Relaxed structures from a DFT study of CH2CC adsorbed on Al-terminated Al3Ti(110)

They can include metastable forms and reference structures, such as a clean host or a free molecule. Learned potentials proposed many of the starting structures, and made any amorphous part.

A slab (Al66C3H2Ti18), relaxed in rev-vdW-DF2 with the first 48 atoms held:
89
Lattice="10.842 0 0 -2.7105 12.9145 0 0 0 25" pbc="T T F"
Al 1.355 2.152 6
Al 4.066 2.152 6
Al 6.776 2.152 6
Al 9.487 2.152 6
Al -1.355 6.457 6
Al 1.355 6.457 6
Al 4.066 6.457 6
Al 6.776 6.457 6
Al -1.355 10.762 6
Al 1.355 10.762 6
Al 4.066 10.762 6
Al 6.776 10.762 6
Al 0 0 7.355
Ti 2.711 0 7.355
Al 5.421 0 7.355
Ti 8.132 0 7.355
Ti 0 4.305 7.355
Al 2.71 4.305 7.355
Ti 5.421 4.305 7.355
Al 8.132 4.305 7.355
Al 0 8.61 7.355
Ti 2.711 8.61 7.355
Al 5.421 8.61 7.355
Ti 8.131 8.61 7.355
Al 1.355 2.152 8.71
Al 4.066 2.152 8.71
Al 6.776 2.152 8.71
Al 9.487 2.152 8.71
Al -1.355 6.457 8.71
Al 1.355 6.457 8.71
Al 4.066 6.457 8.71
Al 6.776 6.457 8.71
Al -1.355 10.762 8.71
Al 1.355 10.762 8.71
Al 4.066 10.762 8.71
Al 6.776 10.762 8.71
Ti 0 0 10.066
Al 2.711 0 10.066
Ti 5.421 0 10.066
Al 8.132 0 10.066
Al 0 4.305 10.066
Ti 2.71 4.305 10.066
Al 5.421 4.305 10.066
Ti 8.132 4.305 10.066
Ti 0 8.61 10.066
Al 2.711 8.61 10.066
Ti 5.421 8.61 10.066
Al 8.131 8.61 10.066
Al 4.072 2.139 11.383
Al 6.766 2.139 11.443
Al 1.36 2.155 11.408
Al 9.479 2.156 11.397
Al 1.351 6.466 11.398
Al 4.072 6.464 11.429
Al 6.768 6.454 11.445
Al 9.481 6.459 11.398
Al -1.351 10.759 11.411
Al 1.36 10.77 11.408
Al 4.069 10.763 11.411
Al 6.778 10.753 11.412
Ti -0.009 4.308 12.74
Ti 2.72 0.018 12.801
Ti 8.149 0.005 12.797
Al 2.627 4.33 12.808
Ti 5.375 4.299 12.807
Al 8.166 4.272 12.834
Ti 2.719 8.593 12.804
Ti 8.13 8.58 12.803
Al 5.441 0.1 13.042
Al 0.005 8.613 12.976
Al 5.423 8.575 12.98
Al -2.697 12.893 12.985
Al 9.537 2.152 14.044
Al 4.002 2.264 14.006
Al -1.326 6.423 14.049
Al 1.346 2.171 14.062
Al 1.33 6.427 14.057
Al -1.345 10.758 14.069
Al 1.373 10.773 14.057
Al 4.076 10.775 14.058
Al 6.78 10.752 14.065
Al 6.897 2.218 14.181
Al 3.994 6.48 14.159
Al 6.861 6.51 14.21
C 5.451 5.23 14.754
C 5.383 3.861 15.006
C 5.972 3.029 15.995
H 5.546 2.037 16.206
H 6.463 3.489 16.861

A slab (Al66C3H2Ti18), relaxed in rev-vdW-DF2 with the first 48 atoms held:
89
Lattice="10.842 0 0 -2.7105 12.9145 0 0 0 25" pbc="T T F"
Al 1.355 2.152 6
Al 4.066 2.152 6
Al 6.776 2.152 6
Al 9.487 2.152 6
Al -1.355 6.457 6
Al 1.355 6.457 6
Al 4.066 6.457 6
Al 6.776 6.457 6
Al -1.355 10.762 6
Al 1.355 10.762 6
Al 4.066 10.762 6
Al 6.776 10.762 6
Al 0 0 7.355
Ti 2.711 0 7.355
Al 5.421 0 7.355
Ti 8.132 0 7.355
Ti 0 4.305 7.355
Al 2.71 4.305 7.355
Ti 5.421 4.305 7.355
Al 8.132 4.305 7.355
Al 0 8.61 7.355
Ti 2.711 8.61 7.355
Al 5.421 8.61 7.355
Ti 8.131 8.61 7.355
Al 1.355 2.152 8.71
Al 4.066 2.152 8.71
Al 6.776 2.152 8.71
Al 9.487 2.152 8.71
Al -1.355 6.457 8.71
Al 1.355 6.457 8.71
Al 4.066 6.457 8.71
Al 6.776 6.457 8.71
Al -1.355 10.762 8.71
Al 1.355 10.762 8.71
Al 4.066 10.762 8.71
Al 6.776 10.762 8.71
Ti 0 0 10.066
Al 2.711 0 10.066
Ti 5.421 0 10.066
Al 8.132 0 10.066
Al 0 4.305 10.066
Ti 2.71 4.305 10.066
Al 5.421 4.305 10.066
Ti 8.132 4.305 10.066
Ti 0 8.61 10.066
Al 2.711 8.61 10.066
Ti 5.421 8.61 10.066
Al 8.131 8.61 10.066
Al 4.072 2.149 11.397
Al 1.35 2.151 11.408
Al 6.785 2.166 11.444
Al 9.479 2.165 11.384
Al 1.35 6.46 11.411
Al 4.063 6.467 11.411
Al 6.772 6.456 11.411
Al 9.482 6.45 11.408
Al -1.352 10.753 11.398
Al 1.36 10.761 11.399
Al 4.074 10.765 11.445
Al 6.769 10.756 11.428
Ti 0.006 12.911 12.74
Al 5.384 0.033 12.834
Ti 8.175 0.004 12.805
Ti -0.011 4.287 12.801
Ti 5.402 4.3 12.797
Ti 2.71 8.639 12.804
Ti 8.121 8.626 12.804
Al -2.63 12.891 12.807
Al 8.11 4.204 13.042
Al 2.695 4.326 12.985
Al -0.007 8.607 12.977
Al 5.417 8.645 12.982
Al 9.547 2.041 14.008
Al 4.013 2.152 14.044
Al 1.323 10.796 14.05
Al 1.362 2.134 14.062
Al 6.764 6.445 14.058
Al 9.467 6.446 14.057
Al 1.342 6.461 14.069
Al 4.06 6.467 14.065
Al -1.334 10.793 14.057
Al 6.653 2.087 14.183
Al 3.979 10.712 14.209
Al 6.844 10.739 14.159
C 5.387 11.993 14.752
C 8.17 0.448 15.005
C 7.58 1.278 15.996
H 8.007 2.268 16.212
H 7.087 0.816 16.86

A slab (Al66C3H2Ti18), relaxed in rev-vdW-DF2 with the first 48 atoms held:
89
Lattice="10.842 0 0 -2.7105 12.9145 0 0 0 25" pbc="T T F"
Al 1.355 2.152 6
Al 4.066 2.152 6
Al 6.776 2.152 6
Al 9.487 2.152 6
Al -1.355 6.457 6
Al 1.355 6.457 6
Al 4.066 6.457 6
Al 6.776 6.457 6
Al -1.355 10.762 6
Al 1.355 10.762 6
Al 4.066 10.762 6
Al 6.776 10.762 6
Al 0 0 7.355
Ti 2.711 0 7.355
Al 5.421 0 7.355
Ti 8.132 0 7.355
Ti 0 4.305 7.355
Al 2.71 4.305 7.355
Ti 5.421 4.305 7.355
Al 8.132 4.305 7.355
Al 0 8.61 7.355
Ti 2.711 8.61 7.355
Al 5.421 8.61 7.355
Ti 8.131 8.61 7.355
Al 1.355 2.152 8.71
Al 4.066 2.152 8.71
Al 6.776 2.152 8.71
Al 9.487 2.152 8.71
Al -1.355 6.457 8.71
Al 1.355 6.457 8.71
Al 4.066 6.457 8.71
Al 6.776 6.457 8.71
Al -1.355 10.762 8.71
Al 1.355 10.762 8.71
Al 4.066 10.762 8.71
Al 6.776 10.762 8.71
Ti 0 0 10.066
Al 2.711 0 10.066
Ti 5.421 0 10.066
Al 8.132 0 10.066
Al 0 4.305 10.066
Ti 2.71 4.305 10.066
Al 5.421 4.305 10.066
Ti 8.132 4.305 10.066
Ti 0 8.61 10.066
Al 2.711 8.61 10.066
Ti 5.421 8.61 10.066
Al 8.131 8.61 10.066
Al 4.074 2.134 11.392
Al 6.768 2.134 11.391
Al 1.362 2.156 11.411
Al 9.481 2.156 11.409
Al -1.354 6.464 11.399
Al 1.355 6.464 11.397
Al 4.072 6.461 11.436
Al 6.771 6.46 11.435
Al -1.355 10.759 11.411
Al 1.356 10.767 11.409
Al 4.066 10.762 11.41
Al 6.774 10.756 11.411
Ti 0.002 4.308 12.746
Ti 2.708 0.011 12.8
Ti 8.134 0.008 12.802
Al 2.657 4.301 12.832
Ti 5.421 4.3 12.829
Al 8.188 4.305 12.833
Ti 2.716 8.591 12.798
Ti 8.127 8.584 12.8
Al 5.421 0.082 13.045
Al 0.002 8.61 12.974
Al 5.42 8.587 12.96
Al 8.131 12.898 12.992
Al 4.005 2.247 14.043
Al 6.839 2.248 14.041
Al 1.336 2.162 14.064
Al 9.507 2.162 14.061
Al -1.323 6.426 14.055
Al 1.327 6.426 14.053
Al -1.353 10.757 14.067
Al 1.363 10.769 14.059
Al 4.063 10.766 14.059
Al 6.771 10.754 14.065
Al 3.982 6.522 14.187
Al 6.861 6.523 14.189
C 5.42 5.288 14.746
C 5.424 3.912 15.045
H 5.429 2.072 16.214
C 5.426 3.171 16.201
H 5.426 3.654 17.185

A slab (Al66C3H2Ti18), relaxed in rev-vdW-DF2 with the first 48 atoms held:
89
Lattice="10.842 0 0 -2.7105 12.9145 0 0 0 25" pbc="T T F"
Al 1.355 2.152 6
Al 4.066 2.152 6
Al 6.776 2.152 6
Al 9.487 2.152 6
Al -1.355 6.457 6
Al 1.355 6.457 6
Al 4.066 6.457 6
Al 6.776 6.457 6
Al -1.355 10.762 6
Al 1.355 10.762 6
Al 4.066 10.762 6
Al 6.776 10.762 6
Al 0 0 7.355
Ti 2.711 0 7.355
Al 5.421 0 7.355
Ti 8.132 0 7.355
Ti 0 4.305 7.355
Al 2.71 4.305 7.355
Ti 5.421 4.305 7.355
Al 8.132 4.305 7.355
Al 0 8.61 7.355
Ti 2.711 8.61 7.355
Al 5.421 8.61 7.355
Ti 8.131 8.61 7.355
Al 1.355 2.152 8.71
Al 4.066 2.152 8.71
Al 6.776 2.152 8.71
Al 9.487 2.152 8.71
Al -1.355 6.457 8.71
Al 1.355 6.457 8.71
Al 4.066 6.457 8.71
Al 6.776 6.457 8.71
Al -1.355 10.762 8.71
Al 1.355 10.762 8.71
Al 4.066 10.762 8.71
Al 6.776 10.762 8.71
Ti 0 0 10.066
Al 2.711 0 10.066
Ti 5.421 0 10.066
Al 8.132 0 10.066
Al 0 4.305 10.066
Ti 2.71 4.305 10.066
Al 5.421 4.305 10.066
Ti 8.132 4.305 10.066
Ti 0 8.61 10.066
Al 2.711 8.61 10.066
Ti 5.421 8.61 10.066
Al 8.131 8.61 10.066
Al 9.478 2.149 11.446
Al 1.35 2.154 11.399
Al 4.062 2.161 11.398
Al 6.783 2.159 11.428
Al -1.353 6.448 11.412
Al 1.36 6.454 11.411
Al 4.07 6.465 11.409
Al 6.78 6.458 11.411
Al 4.072 10.749 11.383
Al 6.766 10.749 11.444
Al -1.362 10.765 11.397
Al 1.36 10.764 11.408
Ti 2.701 0.003 12.74
Al 5.338 0.024 12.807
Ti -0.002 4.276 12.804
Ti 5.429 4.288 12.804
Ti 2.72 8.628 12.801
Ti 8.149 8.614 12.797
Al -2.677 12.881 12.835
Ti 5.375 12.91 12.805
Al 2.715 4.308 12.977
Al 8.133 4.27 12.982
Al 0.014 8.588 12.985
Al 5.44 8.71 13.042
Al 1.384 2.118 14.049
Al -1.305 10.762 14.043
Al 4.002 10.874 14.007
Al 4.041 2.122 14.057
Al -1.352 6.448 14.065
Al 1.366 6.454 14.069
Al 4.083 6.469 14.057
Al 6.786 6.47 14.058
Al 1.346 10.78 14.062
Al 6.704 2.174 14.158
Al 9.57 2.203 14.21
Al 6.898 10.824 14.183
C 8.16 0.922 14.754
C 5.378 12.467 15.005
C 5.974 11.633 15.992
H 5.54 10.647 16.213
H 6.47 12.097 16.854

A slab (Al66C3H2Ti18), relaxed in rev-vdW-DF2 with the first 48 atoms held:
89
Lattice="10.842 0 0 -2.7105 12.9145 0 0 0 25" pbc="T T F"
Al 1.355 2.152 6
Al 4.066 2.152 6
Al 6.776 2.152 6
Al 9.487 2.152 6
Al -1.355 6.457 6
Al 1.355 6.457 6
Al 4.066 6.457 6
Al 6.776 6.457 6
Al -1.355 10.762 6
Al 1.355 10.762 6
Al 4.066 10.762 6
Al 6.776 10.762 6
Al 0 0 7.355
Ti 2.711 0 7.355
Al 5.421 0 7.355
Ti 8.132 0 7.355
Ti 0 4.305 7.355
Al 2.71 4.305 7.355
Ti 5.421 4.305 7.355
Al 8.132 4.305 7.355
Al 0 8.61 7.355
Ti 2.711 8.61 7.355
Al 5.421 8.61 7.355
Ti 8.131 8.61 7.355
Al 1.355 2.152 8.71
Al 4.066 2.152 8.71
Al 6.776 2.152 8.71
Al 9.487 2.152 8.71
Al -1.355 6.457 8.71
Al 1.355 6.457 8.71
Al 4.066 6.457 8.71
Al 6.776 6.457 8.71
Al -1.355 10.762 8.71
Al 1.355 10.762 8.71
Al 4.066 10.762 8.71
Al 6.776 10.762 8.71
Ti 0 0 10.066
Al 2.711 0 10.066
Ti 5.421 0 10.066
Al 8.132 0 10.066
Al 0 4.305 10.066
Ti 2.71 4.305 10.066
Al 5.421 4.305 10.066
Ti 8.132 4.305 10.066
Ti 0 8.61 10.066
Al 2.711 8.61 10.066
Ti 5.421 8.61 10.066
Al 8.131 8.61 10.066
Al 6.774 2.146 11.411
Al 9.487 2.15 11.411
Al 1.356 2.157 11.409
Al 4.066 2.152 11.41
Al 1.363 6.439 11.391
Al 4.058 6.439 11.391
Al -1.349 6.461 11.411
Al 6.77 6.461 11.409
Al -1.356 10.769 11.397
Al 1.361 10.766 11.436
Al 4.06 10.764 11.436
Al 6.777 10.768 11.399
Ti 8.132 8.612 12.746
Ti -0.004 4.315 12.799
Ti 5.423 4.313 12.802
Al -0.055 8.607 12.832
Ti 2.709 8.605 12.829
Al 5.476 8.609 12.833
Ti 0.005 12.896 12.798
Ti 5.416 12.888 12.801
Al 0.002 0 12.974
Al 8.13 4.289 12.992
Al 2.71 4.387 13.045
Al 2.709 12.892 12.96
Al 1.292 6.552 14.041
Al 4.127 6.553 14.043
Al 6.771 2.143 14.065
Al 9.488 2.147 14.067
Al 1.362 2.159 14.059
Al 4.062 2.156 14.059
Al 6.795 6.467 14.061
Al 9.466 6.467 14.064
Al -1.384 10.731 14.053
Al 6.807 10.73 14.055
Al 1.271 10.826 14.187
Al 4.149 10.828 14.189
C 2.71 9.592 14.746
C 2.712 8.217 15.045
H 2.718 6.378 16.215
C 2.722 7.477 16.202
H 2.73 7.959 17.186
